Relaxed point defects in Ag3Mg5 (P4/mmm)

Each is one defect in a periodic cell, named by the atoms that it adds and removes. Nearby atoms may have rearranged, and its site needn't be the most stable one. Unless it was free, the lattice is the bulk crystal's, which may come from another functional.

One interstitial He atom (Ag6HeMg10), relaxed in r2SCAN with the lattice free:
17
Lattice="-3.3882 -3.3882 0 0.0344 3.3537 -13.7098 0.1147 -0.1148 -27.4459" pbc="T T T"
Mg -1.414 1.398 -39.641
Mg -1.237 1.221 -36.669
Mg -3.262 -0.142 -34.135
Ag -3.201 -0.203 -30.582
Ag -3.186 -0.219 -27.448
Ag -0.002 -0.014 -27.444
Ag -3.066 -0.338 -24.388
Ag -0.038 0.022 -24.217
He -2.299 -1.105 -21.67
Mg -1.791 -1.613 -18.378
Mg -1.607 1.591 -18.411
Mg -1.741 -1.663 -15.283
Mg -1.586 1.57 -15.306
Mg -1.741 -1.663 -12.118
Mg -1.721 -1.683 -8.927
Mg -0.22 0.204 -6.517
Ag -0.16 0.144 -3.176
